Relaxed point defects in Zn2Sn2As3P (C2)

Each is one defect in a periodic cell, named by the atoms that it adds and removes. Nearby atoms may have rearranged, and its site needn't be the most stable one. Unless it was free, the lattice is the bulk crystal's, which may come from another functional.

One Zn vacancy (As24P8Sn16Zn15), relaxed in r2SCAN+rVV10:
63
Lattice="0 -11.5837 0 10.3959 0 5.1731 -15.5409 17.3756 5.1671" pbc="T T T"
As 0.005 -7.149 0.004
As -0.006 -1.359 0.022
Zn -1.923 -5.794 0.723
Zn -1.905 0.036 0.801
Sn 0.58 -8.809 1.961
Sn 0.645 -2.925 2.032
Sn -5.844 -0.077 1.95
P -1.292 -4.484 2.587
P 5.181 -1.6 2.597
P -1.244 1.217 2.733
Sn 3.261 -5.87 3.215
Sn -3.162 2.789 3.187
Sn -3.193 -2.931 3.28
Sn 3.2 -0.119 3.251
As 7.729 -10.191 4.046
As 7.732 -4.395 4.012
As -5.218 1.392 4.018
As -11.73 4.275 4
As 1.236 4.267 4.016
As -5.247 7.186 4.014
As -11.71 10.086 4.008
As 1.032 -1.334 4.071
Zn -7.124 2.888 4.44
Zn -7.136 8.691 4.437
Zn 5.824 -8.694 4.453
Zn 5.834 -2.898 4.461
Zn -0.652 5.789 4.451
As -2.349 -1.255 5.11
As 3.879 -4.231 5.161
As -9.057 1.539 5.156
As 3.89 1.536 5.168
As -2.576 4.417 5.166
As -9.058 7.33 5.174
Zn 1.936 -2.823 5.819
Zn -4.386 -0.045 5.853
Zn 1.893 2.809 5.906
Zn -4.494 5.789 5.89
Zn -10.994 8.682 5.888
Zn -10.983 14.475 5.892
As 0.013 1.215 6.129
As 6.568 -7.283 6.321
As 6.594 -1.503 6.34
As -6.391 4.287 6.327
As -12.878 7.181 6.342
As 0.086 7.206 6.328
As -6.343 10.086 6.303
As -12.89 12.992 6.329
Sn -1.862 2.771 7.085
Sn -8.426 5.716 7.14
Sn 4.525 5.718 7.114
Sn -1.967 8.656 7.083
Sn -8.395 11.508 7.102
P 2.609 -1.595 7.744
P 2.599 4.169 7.739
P -10.334 9.986 7.747
P -3.838 12.877 7.739
P -3.859 7.085 7.761
Sn 0.682 -0.03 8.323
Sn 0.689 5.716 8.385
Sn -5.785 8.614 8.389
Sn -5.759 14.402 8.396
Zn -3.223 5.782 9.633
Zn -3.212 11.58 9.615
